Relaxed structures from a DFT study of interstitial C at the 1/2⟨111⟩ screw dislocation in W (Im-3m)

They can include metastable forms and reference structures, such as a clean host or a free molecule. Learned potentials proposed many of the starting structures, and made any amorphous part.

The defect in the dipole's cell (CW693), relaxed in PBEsol with the first 486 atoms held:
694
Lattice="27.0911 -24.573 1.3645 27.0911 24.573 -1.3645 0 0 8.1959" pbc="T T T"
W 27.739 21.22 -1.048
W 14.846 12.286 -0.56
W 38.057 12.286 -0.622
W 18.725 10.058 -0.394
W 34.188 10.056 -0.444
W 18.725 14.513 -0.394
W 34.188 14.516 -0.444
W 18.73 5.598 -0.292
W 22.596 7.825 -0.271
W 30.321 7.82 -0.297
W 26.46 10.053 -0.285
W 22.595 12.285 -0.315
W 30.324 12.285 -0.341
W 26.46 14.517 -0.285
W 22.596 16.746 -0.27
W 30.321 16.75 -0.297
W 26.457 5.587 -0.202
W 26.457 18.983 -0.201
W 30.312 21.222 -0.164
W 18.73 1.13 -0.056
W 9.648 3.382 -0.082
W 22.593 3.359 -0.137
W 26.447 1.117 -0.048
W 26.448 23.455 -0.047
W 9.663 7.834 0.073
W 18.719 -3.354 0.215
W 14.889 -1.138 0.218
W 13.558 5.616 0.33
W 13.552 10.061 0.293
W 4.501 -1.111 0.377
W 36.767 14.515 0.355
W 14.84 -5.6 0.491
W 8.349 1.134 0.536
W 17.436 7.83 0.506
W 17.432 12.285 0.46
W 32.9 12.285 0.502
W 32.897 16.749 0.546
W 4.494 3.365 0.618
W 21.306 10.056 0.584
W 29.036 10.053 0.603
W 25.172 12.285 0.616
W 21.306 14.514 0.584
W 29.035 14.518 0.603
W 13.577 1.143 0.677
W 17.444 3.369 0.681
W 21.307 5.595 0.679
W 29.031 5.586 0.688
W 25.172 7.822 0.658
W 25.172 16.748 0.659
W 29.031 18.985 0.689
W 10.966 -7.831 0.756
W 10.956 -3.378 0.835
W 25.167 3.355 0.781
W 25.166 21.217 0.783
W 21.302 1.125 0.865
W 29.02 1.113 0.852
W 8.365 5.604 0.854
W 7.092 -5.594 1.009
W 29.011 -3.359 1.044
W 17.446 -1.116 1.026
W 25.157 -1.118 0.955
W 25.147 -18.984 1.107
W 25.147 -5.588 1.108
W 21.292 -3.351 1.072
W 12.257 3.415 1.137
W 12.257 7.837 1.137
W 32.874 -18.973 1.198
W 29.008 -16.746 1.177
W 25.144 -14.517 1.191
W 21.28 -12.286 1.248
W 29.009 -12.286 1.222
W 25.144 -10.054 1.192
W 21.283 -7.821 1.204
W 29.009 -7.825 1.177
W 7.067 -1.116 1.246
W 32.879 -14.514 1.3
W 32.879 -10.059 1.301
W 17.422 -5.593 1.263
W 16.141 10.059 1.327
W 35.477 12.286 1.317
W 17.416 -10.056 1.35
W 13.556 -3.378 1.437
W 3.211 1.126 1.408
W 16.149 5.603 1.419
W 35.476 16.746 1.351
W 13.547 -12.287 1.528
W 36.758 -12.287 1.467
W 13.547 -7.831 1.515
W 20.017 7.828 1.501
W 23.884 10.054 1.53
W 31.611 10.053 1.461
W 20.015 12.285 1.454
W 27.748 12.285 1.518
W 23.884 14.516 1.531
W 31.611 14.518 1.461
W 10.935 1.141 1.594
W 7.069 3.37 1.591
W 23.882 5.591 1.617
W 27.747 7.82 1.56
W 27.747 16.75 1.561
W 23.882 18.98 1.618
W 31.605 18.983 1.552
W 16.163 1.133 1.737
W 20.019 3.365 1.655
W 27.739 3.351 1.683
W 27.739 21.22 1.684
W 9.673 -5.6 1.781
W 23.876 1.121 1.778
W 27.728 -23.452 1.859
W 20.012 -1.111 1.896
W 27.729 -1.121 1.861
W 10.956 5.617 1.943
W 27.721 -18.98 2.021
W 27.722 -5.591 2.021
W 23.865 -3.352 1.955
W 23.857 -16.751 2.078
W 31.587 -16.744 2.137
W 27.72 -14.516 2.108
W 23.856 -12.286 2.12
W 27.72 -10.055 2.108
W 23.857 -7.821 2.079
W 31.587 -7.828 2.138
W 19.999 -5.588 2.088
W 5.793 -3.355 2.058
W 16.145 -3.365 2.138
W 9.624 -1.138 2.056
W 38.057 12.286 2.11
W 19.993 -14.518 2.177
W 31.589 -12.286 2.185
W 19.993 -10.054 2.177
W 1.929 -1.114 2.218
W 14.85 7.834 2.201
W 14.846 12.286 2.172
W 35.463 -14.513 2.311
W 16.127 -12.286 2.321
W 35.463 -10.06 2.311
W 16.128 -7.826 2.288
W 5.783 1.13 2.329
W 52.247 1.117 2.321
W 18.725 10.058 2.338
W 34.188 10.056 2.288
W 18.725 14.513 2.338
W 34.188 14.516 2.288
W 14.865 3.382 2.354
W 18.73 5.598 2.44
W 30.321 7.82 2.435
W 26.46 10.053 2.447
W 22.595 12.285 2.417
W 30.324 12.285 2.391
W 26.46 14.517 2.447
W 30.321 16.75 2.435
W 39.348 -12.287 2.501
W 12.256 -10.059 2.502
W 12.257 -5.603 2.502
W 12.258 -1.144 2.499
W 26.457 5.587 2.53
W 22.596 7.825 2.461
W 22.596 16.746 2.462
W 26.457 18.983 2.531
W 9.648 3.382 2.65
W 22.593 3.359 2.595
W 30.312 21.222 2.568
W 18.73 1.13 2.676
W 26.447 1.117 2.684
W 26.448 23.455 2.685
W 22.584 -1.114 2.787
W 9.663 7.834 2.805
W 26.437 -21.217 2.856
W 8.368 -3.366 2.867
W 18.719 -3.354 2.947
W 26.438 -3.355 2.857
W 30.297 -18.976 2.959
W 26.432 -16.749 2.979
W 22.568 -14.518 3.035
W 26.432 -12.285 3.023
W 22.568 -10.053 3.035
W 26.432 -7.823 2.98
W 22.573 -5.587 2.95
W 30.297 -5.596 2.959
W 14.889 -1.138 2.95
W 13.552 10.061 3.025
W 34.168 -16.743 3.132
W 30.298 -14.515 3.054
W 18.704 -12.286 3.137
W 30.298 -10.057 3.055
W 18.707 -7.823 3.093
W 4.501 -1.111 3.109
W 13.558 5.616 3.062
W 36.767 14.515 3.087
W 34.172 -12.286 3.178
W 14.84 -5.6 3.223
W 17.436 7.83 3.238
W 17.432 12.285 3.192
W 32.9 12.285 3.234
W 38.052 -14.512 3.345
W 14.837 -10.058 3.283
W 8.349 1.134 3.268
W 21.306 10.056 3.316
W 29.036 10.053 3.335
W 25.172 12.285 3.348
W 21.306 14.514 3.316
W 29.035 14.518 3.335
W 32.897 16.749 3.278
W 13.577 1.143 3.409
W 4.494 3.365 3.35
W 17.444 3.369 3.413
W 21.307 5.595 3.411
W 29.031 5.586 3.42
W 25.172 7.822 3.39
W 25.172 16.748 3.391
W 29.031 18.985 3.421
W 10.966 -7.831 3.488
W 25.167 3.355 3.513
W 25.166 21.217 3.515
W 10.956 -3.378 3.567
W 21.302 1.125 3.597
W 29.02 1.113 3.584
W 8.365 5.604 3.586
W 7.092 -5.594 3.741
W 25.157 -1.118 3.687
W 29.011 -21.213 3.774
W 25.147 -18.984 3.839
W 25.147 -5.588 3.84
W 21.292 -3.351 3.804
W 29.011 -3.359 3.776
W 17.446 -1.116 3.758
W 32.874 -18.973 3.93
W 29.008 -16.746 3.909
W 25.144 -14.517 3.923
W 25.144 -10.054 3.924
W 21.283 -7.821 3.936
W 29.009 -7.825 3.909
W 12.257 3.415 3.869
W 12.257 7.837 3.869
W 32.879 -14.514 4.032
W 21.28 -12.286 3.98
W 29.009 -12.286 3.954
W 32.879 -10.059 4.033
W 17.422 -5.593 3.995
W 7.067 -1.116 3.978
W 35.477 12.286 4.049
W 17.416 -10.056 4.082
W 3.211 1.126 4.14
W 16.141 10.059 4.059
W 35.476 16.746 4.083
W 36.758 -12.287 4.199
W 13.547 -7.831 4.247
W 13.556 -3.378 4.169
W 16.149 5.603 4.151
W 20.017 7.828 4.233
W 31.611 10.053 4.193
W 20.015 12.285 4.186
W 31.611 14.518 4.193
W 13.547 -12.287 4.26
W 10.935 1.141 4.326
W 7.069 3.37 4.323
W 23.882 5.591 4.349
W 27.747 7.82 4.292
W 23.884 10.054 4.262
W 27.748 12.285 4.25
W 23.884 14.516 4.263
W 27.747 16.75 4.293
W 31.605 18.983 4.283
W 20.019 3.365 4.387
W 27.739 3.351 4.415
W 23.882 18.98 4.35
W 27.739 21.22 4.416
W 9.673 -5.6 4.513
W 16.163 1.133 4.469
W 23.876 1.121 4.51
W 27.728 -23.452 4.591
W 20.012 -1.111 4.628
W 27.729 -1.121 4.593
W 23.865 -3.352 4.687
W 10.956 5.617 4.675
W 27.721 -18.98 4.753
W 23.857 -16.751 4.81
W 27.72 -14.516 4.84
W 27.72 -10.055 4.84
W 23.857 -7.821 4.811
W 19.999 -5.588 4.82
W 27.722 -5.591 4.753
W 5.793 -3.355 4.79
W 9.624 -1.138 4.788
W 38.057 12.286 4.842
W 31.587 -16.744 4.869
W 19.993 -14.518 4.909
W 23.856 -12.286 4.852
W 31.589 -12.286 4.917
W 19.993 -10.054 4.909
W 31.587 -7.828 4.87
W 16.145 -3.365 4.87
W 14.85 7.834 4.933
W 14.846 12.286 4.904
W 35.463 -14.513 5.043
W 35.463 -10.06 5.043
W 16.128 -7.827 5.02
W 1.929 -1.114 4.95
W 34.188 10.056 5.02
W 34.188 14.516 5.02
W 16.127 -12.286 5.053
W 5.783 1.13 5.061
W 52.247 1.117 5.053
W 14.865 3.382 5.086
W 18.725 10.058 5.07
W 22.595 12.285 5.149
W 30.324 12.285 5.123
W 18.725 14.513 5.07
W 39.348 -12.287 5.233
W 12.256 -10.059 5.234
W 12.257 -5.603 5.234
W 12.258 -1.144 5.231
W 18.73 5.598 5.172
W 22.596 7.825 5.193
W 30.321 7.82 5.167
W 26.46 10.053 5.179
W 26.46 14.517 5.179
W 22.596 16.746 5.194
W 30.321 16.75 5.167
W 22.593 3.359 5.327
W 26.457 5.587 5.262
W 26.457 18.983 5.263
W 30.312 21.222 5.3
W 18.73 1.13 5.408
W 26.447 1.117 5.416
W 9.648 3.382 5.382
W 26.448 23.455 5.417
W 22.584 -1.114 5.519
W 9.663 7.834 5.537
W 26.437 -21.217 5.588
W 8.368 -3.366 5.599
W 26.438 -3.355 5.589
W 30.297 -18.976 5.691
W 26.432 -16.749 5.711
W 26.432 -7.823 5.712
W 22.573 -5.587 5.682
W 30.297 -5.596 5.691
W 18.719 -3.354 5.679
W 14.889 -1.138 5.682
W 22.568 -14.518 5.767
W 30.298 -14.515 5.786
W 26.432 -12.285 5.755
W 22.568 -10.053 5.767
W 30.298 -10.057 5.786
W 18.707 -7.823 5.825
W 4.501 -1.111 5.841
W 13.558 5.616 5.794
W 13.552 10.061 5.757
W 36.767 14.515 5.819
W 34.168 -16.743 5.864
W 18.704 -12.286 5.869
W 34.172 -12.286 5.91
W 17.432 12.285 5.924
W 14.837 -10.058 6.015
W 14.84 -5.6 5.955
W 8.349 1.134 6
W 17.436 7.83 5.97
W 21.306 10.056 6.048
W 32.9 12.285 5.966
W 21.306 14.514 6.048
W 32.897 16.749 6.01
W 38.052 -14.512 6.077
W 13.577 1.143 6.141
W 4.494 3.365 6.082
W 17.444 3.369 6.145
W 21.307 5.595 6.143
W 25.172 7.822 6.122
W 29.036 10.053 6.067
W 25.172 12.285 6.08
W 29.035 14.518 6.067
W 25.172 16.748 6.123
W 10.966 -7.831 6.22
W 25.167 3.355 6.245
W 29.031 5.586 6.152
W 29.031 18.985 6.153
W 25.166 21.217 6.247
W 10.956 -3.378 6.299
W 21.302 1.125 6.329
W 29.02 1.113 6.316
W 8.365 5.604 6.318
W 25.157 -1.118 6.419
W 29.011 -21.213 6.506
W 7.092 -5.594 6.473
W 21.292 -3.351 6.536
W 29.011 -3.359 6.508
W 17.446 -1.116 6.49
W 25.147 -18.984 6.571
W 29.008 -16.746 6.641
W 29.009 -7.825 6.641
W 25.147 -5.588 6.572
W 12.257 3.415 6.601
W 12.257 7.837 6.601
W 32.874 -18.973 6.662
W 25.144 -14.517 6.655
W 21.28 -12.286 6.712
W 29.009 -12.286 6.686
W 25.144 -10.054 6.655
W 21.283 -7.821 6.668
W 17.422 -5.593 6.727
W 7.067 -1.116 6.71
W 32.879 -14.514 6.764
W 17.416 -10.056 6.814
W 32.879 -10.059 6.765
W 16.141 10.059 6.791
W 35.477 12.286 6.781
W 35.476 16.746 6.815
W 36.758 -12.287 6.931
W 13.556 -3.378 6.901
W 3.211 1.126 6.872
W 16.149 5.603 6.883
W 31.611 10.053 6.925
W 20.015 12.285 6.918
W 31.611 14.518 6.926
W 13.547 -12.287 6.992
W 13.547 -7.831 6.979
W 20.017 7.828 6.965
W 27.747 7.82 7.024
W 23.884 10.054 6.994
W 27.748 12.285 6.982
W 23.884 14.516 6.995
W 27.747 16.75 7.025
W 31.605 18.983 7.016
W 10.935 1.141 7.058
W 7.069 3.37 7.055
W 20.019 3.365 7.119
W 27.739 3.351 7.147
W 23.882 5.591 7.081
W 23.882 18.98 7.082
W 9.673 -5.6 7.245
W 16.163 1.133 7.201
W 23.876 1.121 7.242
W 27.728 -23.452 7.323
W 27.729 -1.121 7.325
W 23.865 -3.352 7.419
W 20.012 -1.111 7.36
W 10.956 5.617 7.407
W 27.721 -18.98 7.485
W 23.857 -16.751 7.542
W 23.857 -7.821 7.543
W 27.722 -5.591 7.485
W 5.793 -3.355 7.522
W 9.624 -1.138 7.52
W 31.587 -16.744 7.601
W 19.993 -14.518 7.641
W 27.72 -14.516 7.572
W 23.856 -12.286 7.584
W 31.589 -12.286 7.649
W 19.993 -10.054 7.641
W 27.72 -10.055 7.572
W 31.587 -7.828 7.602
W 19.999 -5.588 7.552
W 16.145 -3.365 7.602
W 1.929 -1.114 7.682
W 14.85 7.834 7.665
W 35.463 -14.513 7.775
W 16.127 -12.286 7.785
W 35.463 -10.06 7.775
W 16.128 -7.827 7.752
W 5.783 1.13 7.793
W 52.247 1.117 7.785
W 14.865 3.382 7.819
W 39.348 -12.287 7.966
W 12.256 -10.059 7.966
W 12.257 -5.603 7.966
W 12.258 -1.144 7.963
W 26.437 -21.217 8.32
W 8.368 -3.366 8.331
W 26.438 -3.355 8.321
W 22.584 -1.114 8.251
W 30.297 -18.976 8.423
W 26.432 -16.749 8.443
W 26.432 -7.823 8.444
W 22.573 -5.587 8.414
W 30.297 -5.596 8.423
W 22.568 -14.518 8.499
W 30.298 -14.515 8.518
W 26.432 -12.285 8.487
W 22.568 -10.053 8.499
W 30.298 -10.057 8.519
W 34.168 -16.743 8.596
W 18.704 -12.286 8.601
W 34.172 -12.286 8.642
W 18.707 -7.823 8.557
W 14.837 -10.058 8.748
W 38.052 -14.512 8.809
W 29.011 -21.213 9.238
W 30.309 3.35 -0.158
W 44.518 5.604 -0.097
W 40.645 3.398 0.15
W 34.16 -3.371 0.228
W 38.007 -1.156 0.237
C 40.625 0.361 0.226
W 40.637 7.832 0.174
W 47.111 -3.368 0.265
W 43.272 -1.148 0.286
W 50.967 -1.123 0.406
W 36.766 10.058 0.365
W 47.114 1.11 0.519
W 36.754 5.607 0.465
W 38.05 -10.064 0.608
W 38.037 -5.623 0.554
W 32.895 7.824 0.555
W 36.694 1.131 0.749
W 32.876 3.353 0.713
W 47.094 5.593 0.723
W 21.308 18.975 0.669
W 41.938 -7.84 0.811
W 43.25 3.38 0.771
W 41.947 -3.391 0.886
W 43.219 7.831 0.936
W 45.822 -5.603 1.046
W 32.872 -1.132 0.974
W 39.347 10.06 1.149
W 21.285 -16.749 1.204
W 32.873 -5.6 1.198
W 49.685 -3.363 1.219
W 39.344 5.607 1.191
W 36.74 -3.375 1.268
W 45.824 -1.134 1.276
W 16.14 14.509 1.319
W 17.416 -14.515 1.355
W 36.751 -7.837 1.428
W 49.678 1.112 1.415
W 35.473 7.829 1.371
W 39.179 1.215 1.515
W 35.441 3.367 1.549
W 20.018 16.742 1.493
W 40.642 -10.064 1.649
W 42.027 1.212 1.612
W 45.82 3.36 1.579
W 31.602 5.588 1.561
W 40.643 -5.621 1.651
W 40.652 -1.188 1.758
W 31.588 1.11 1.756
W 44.527 -7.836 1.852
W 35.441 -1.134 1.926
W 41.932 5.605 1.89
W 41.928 10.059 1.928
W 23.867 -21.22 1.953
W 31.585 -3.366 1.987
W 44.533 -3.373 1.996
W 35.453 -5.604 2.211
W 48.396 -1.13 2.216
W 38.055 7.833 2.152
W 37.995 3.415 2.323
W 39.338 -3.415 2.446
W 44.57 1.123 2.381
W 48.389 3.352 2.435
W 34.173 5.595 2.403
W 39.344 -7.842 2.483
W 34.155 1.112 2.64
W 30.309 3.35 2.574
W 44.514 5.597 2.635
W 43.237 -5.61 2.735
W 30.301 -1.127 2.778
W 22.575 -18.985 2.949
W 40.632 3.389 2.884
W 40.637 7.833 2.906
W 34.16 -3.371 2.96
W 47.112 -3.368 2.996
W 38.025 -1.142 2.963
W 43.251 -1.13 3.011
W 18.709 -16.746 3.098
W 34.167 -7.831 3.131
W 50.968 -1.123 3.138
W 36.766 10.058 3.097
W 36.75 5.612 3.202
W 38.05 -10.064 3.34
W 38.042 -5.617 3.283
W 47.114 1.11 3.252
W 32.895 7.824 3.287
W 32.88 3.352 3.446
W 21.308 18.975 3.4
W 41.939 -7.84 3.541
W 36.708 1.13 3.49
W 43.245 3.379 3.516
W 47.093 5.591 3.456
W 41.947 -3.397 3.619
W 32.874 -1.132 3.708
W 43.218 7.829 3.669
W 45.822 -5.603 3.778
W 21.285 -16.749 3.936
W 32.874 -5.599 3.931
W 39.344 5.61 3.929
W 39.347 10.06 3.881
W 36.737 -3.381 4.002
W 49.685 -3.362 3.952
W 45.828 -1.136 4.01
W 17.416 -14.514 4.087
W 49.678 1.113 4.148
W 35.472 7.829 4.105
W 16.141 14.509 4.051
W 36.752 -7.836 4.16
W 39.289 1.15 4.18
W 20.018 16.742 4.225
W 41.989 1.14 4.298
W 35.446 3.365 4.282
W 45.82 3.359 4.31
W 31.602 5.588 4.293
W 40.642 -10.064 4.38
W 40.643 -5.626 4.382
W 40.65 -1.192 4.491
W 31.589 1.11 4.486
W 44.527 -7.836 4.582
W 41.93 5.607 4.618
W 23.868 -21.221 4.685
W 31.585 -3.366 4.718
W 44.539 -3.377 4.72
W 35.441 -1.138 4.654
W 41.927 10.059 4.659
W 35.455 -5.604 4.942
W 48.395 -1.13 4.948
W 38.056 7.832 4.884
W 38.028 3.378 5.043
W 44.551 1.115 5.103
W 34.176 5.593 5.135
W 39.344 -7.841 5.213
W 39.336 -3.417 5.17
W 48.387 3.351 5.166
W 30.309 3.35 5.306
W 34.154 1.112 5.373
W 44.517 5.602 5.367
W 43.244 -5.623 5.466
W 30.302 -1.127 5.51
W 40.648 3.369 5.622
W 40.637 7.834 5.639
W 22.575 -18.985 5.681
W 34.159 -3.371 5.692
W 47.112 -3.369 5.729
W 43.255 -1.155 5.749
W 38.024 -1.147 5.705
W 18.708 -16.747 5.829
W 36.766 10.059 5.829
W 34.167 -7.832 5.863
W 50.968 -1.123 5.871
W 36.757 5.6 5.933
W 38.042 -5.618 6.016
W 47.107 1.11 5.984
W 32.895 7.823 6.02
W 38.051 -10.065 6.072
W 21.309 18.974 6.133
W 36.705 1.13 6.214
W 32.879 3.352 6.177
W 43.257 3.384 6.237
W 47.094 5.593 6.187
W 41.939 -7.845 6.274
W 41.963 -3.447 6.339
W 32.872 -1.133 6.438
W 43.218 7.831 6.399
W 45.823 -5.604 6.51
W 39.347 10.06 6.613
W 21.284 -16.749 6.668
W 32.874 -5.599 6.662
W 36.739 -3.383 6.73
W 49.685 -3.362 6.684
W 45.826 -1.133 6.738
W 39.344 5.603 6.654
W 17.416 -14.515 6.819
W 35.472 7.828 6.835
W 16.14 14.51 6.784
W 36.752 -7.838 6.891
W 49.678 1.113 6.878
W 39.279 1.152 6.911
W 42.05 1.129 6.996
W 35.451 3.362 7.013
W 45.82 3.358 7.042
W 31.602 5.588 7.025
W 20.017 16.742 6.958
W 40.642 -10.065 7.113
W 40.642 -5.633 7.115
W 40.643 -1.328 7.15
W 31.588 1.11 7.219
W 44.527 -7.836 7.316
W 23.867 -21.22 7.417
W 35.447 -1.137 7.388
W 41.929 5.603 7.351
W 41.927 10.06 7.392
W 31.584 -3.366 7.45
W 44.536 -3.375 7.459
W 38.055 7.832 7.616
W 35.453 -5.605 7.675
W 48.397 -1.129 7.68
W 44.55 1.118 7.846
W 38.033 3.376 7.776
W 39.342 -7.845 7.947
W 39.33 -3.433 7.913
W 48.388 3.352 7.898
W 34.176 5.593 7.866
W 34.148 1.111 8.103
W 43.241 -5.617 8.204
W 30.301 -1.126 8.243
W 22.575 -18.984 8.413
W 18.708 -16.746 8.561
W 34.167 -7.832 8.594
